Relaxed surfaces of Sr2Sn (Pnma)

Miller indices refer to the conventional cell with roughly a = 8.4 Å, b = 5.4 Å, c = 10.1 Å. A slab's termination, or an adsorbate's site, needn't be the most stable one. Unless it was free, the lattice is the bulk crystal's, which may come from another functional.

A (100) slab with CO added as an adsorbate (COSn16Sr32), relaxed in r2SCAN with the first 24 atoms held:
50
Lattice="-10.7541 0 0 -5.3771 -10.1015 0 0 0 31.9759" pbc="T T F"
Sr -9.41 -1.822 6.846
Sr -4.033 -1.822 6.846
Sr -9.41 -5.876 7.331
Sr -4.033 -5.876 7.331
Sn -12.098 -3.76 8.062
Sn -6.721 -3.76 8.062
Sn -14.787 -8.911 8.578
Sn -9.41 -8.911 8.578
Sr -6.721 -0.514 9.285
Sr -1.344 -0.514 9.285
Sr -12.098 -6.734 10.188
Sr -6.721 -6.734 10.188
Sr -9.41 -3.127 10.702
Sr -4.033 -3.127 10.702
Sr -14.787 -9.245 11.912
Sr -9.41 -9.245 11.912
Sn -9.41 -5.989 12.574
Sn -4.033 -5.989 12.574
Sn -6.721 -1.072 12.673
Sn -1.344 -1.072 12.673
Sr -12.098 -4.285 13.481
Sr -6.721 -4.285 13.481
Sr -12.098 -8.277 14.593
Sr -6.721 -8.277 14.593
Sr -9.41 -1.824 14.88
Sr -4.033 -1.827 14.88
Sr -9.411 -5.818 15.991
Sr -4.035 -5.819 16.004
Sn -14.789 -9.032 16.805
Sn -9.41 -9.028 16.81
Sn -12.102 -4.115 16.898
Sn -6.723 -4.116 16.901
Sr -6.717 -0.854 17.553
Sr -1.351 -0.854 17.552
Sr -12.077 -6.966 18.787
Sr -6.747 -6.972 18.784
Sr -9.421 -3.363 19.254
Sr -4.039 -3.339 19.278
Sr -14.79 -9.605 20.167
Sr -9.412 -9.572 20.213
Sn -6.717 -1.187 20.871
Sn -1.349 -1.19 20.872
Sn -9.434 -6.318 21.401
Sn -4.056 -6.34 21.425
Sr -12.054 -4.201 22.141
Sr -6.8 -4.201 22.136
Sr -12.134 -8.285 22.698
Sr -6.677 -8.267 22.679
C -15.033 -8.061 23.795
O -14.021 -8.269 24.379

A (100) slab with CO added as an adsorbate (COSn16Sr32), relaxed in r2SCAN with the first 24 atoms held:
50
Lattice="-10.7541 0 0 -5.3771 -10.1015 0 0 0 31.9759" pbc="T T F"
Sr -9.41 -1.822 6.846
Sr -4.033 -1.822 6.846
Sr -9.41 -5.876 7.331
Sr -4.033 -5.876 7.331
Sn -12.098 -3.76 8.062
Sn -6.721 -3.76 8.062
Sn -14.787 -8.911 8.578
Sn -9.41 -8.911 8.578
Sr -6.721 -0.514 9.285
Sr -1.344 -0.514 9.285
Sr -12.098 -6.734 10.188
Sr -6.721 -6.734 10.188
Sr -9.41 -3.127 10.702
Sr -4.033 -3.127 10.702
Sr -14.787 -9.245 11.912
Sr -9.41 -9.245 11.912
Sn -9.41 -5.989 12.574
Sn -4.033 -5.989 12.574
Sn -6.721 -1.072 12.673
Sn -1.344 -1.072 12.673
Sr -12.098 -4.285 13.481
Sr -6.721 -4.285 13.481
Sr -12.098 -8.277 14.593
Sr -6.721 -8.277 14.593
Sr -9.411 -1.829 14.883
Sr -4.033 -1.824 14.881
Sr -9.413 -5.816 16.002
Sr -4.028 -5.815 15.996
Sn -14.789 -9.029 16.8
Sn -9.409 -9.031 16.801
Sn -12.095 -4.104 16.902
Sn -6.724 -4.113 16.898
Sr -6.725 -0.852 17.557
Sr -1.342 -0.849 17.562
Sr -6.702 -6.975 18.756
Sr -12.11 -6.938 18.816
Sr -9.421 -3.351 19.306
Sr -4.04 -3.362 19.271
Sr -14.767 -9.569 20.186
Sr -9.421 -9.586 20.172
Sn -6.714 -1.198 20.878
Sn -1.337 -1.153 20.889
Sn -4.056 -6.32 21.371
Sn -9.45 -6.33 21.459
Sr -6.701 -4.207 22.154
Sr -12.17 -4.143 22.243
Sr -6.704 -8.277 22.623
Sr -12.073 -8.262 22.692
C -11.106 -6.185 24.075
O -11.138 -5.116 24.559

A (100) slab with CO added as an adsorbate (COSn16Sr32), relaxed in r2SCAN with the first 24 atoms held:
50
Lattice="-10.7541 0 0 -5.3771 -10.1015 0 0 0 31.9759" pbc="T T F"
Sr -9.41 -1.822 6.846
Sr -4.033 -1.822 6.846
Sr -9.41 -5.876 7.331
Sr -4.033 -5.876 7.331
Sn -12.098 -3.76 8.062
Sn -6.721 -3.76 8.062
Sn -14.787 -8.911 8.578
Sn -9.41 -8.911 8.578
Sr -6.721 -0.514 9.285
Sr -1.344 -0.514 9.285
Sr -12.098 -6.734 10.188
Sr -6.721 -6.734 10.188
Sr -9.41 -3.127 10.702
Sr -4.033 -3.127 10.702
Sr -14.787 -9.245 11.912
Sr -9.41 -9.245 11.912
Sn -9.41 -5.989 12.574
Sn -4.033 -5.989 12.574
Sn -6.721 -1.072 12.673
Sn -1.344 -1.072 12.673
Sr -12.098 -4.285 13.481
Sr -6.721 -4.285 13.481
Sr -12.098 -8.277 14.593
Sr -6.721 -8.277 14.593
Sr -9.396 -1.836 14.892
Sr -4.046 -1.815 14.887
Sr -9.411 -5.796 15.965
Sr -4.045 -5.818 16.059
Sn -14.777 -9.044 16.767
Sn -9.408 -9.009 16.887
Sn -12.09 -4.094 16.865
Sn -6.746 -4.072 16.915
Sr -1.345 -0.829 17.546
Sr -6.717 -0.842 17.626
Sr -11.987 -6.991 18.761
Sr -6.877 -6.927 18.765
Sr -3.94 -3.259 19.195
Sr -9.588 -3.39 19.31
Sr -14.839 -9.614 20.081
Sr -9.299 -9.573 20.412
Sn -4.113 -6.27 20.904
Sn -1.281 -1.321 20.923
Sn -6.723 -1.033 20.948
Sn -9.426 -6.285 21.481
Sr -6.86 -4.07 22.012
Sr -12.312 -4.389 22.36
Sr -12.138 -8.19 22.703
Sr -6.291 -7.975 22.758
C -3.946 -6.694 23.275
O -13.573 -6.416 23.777
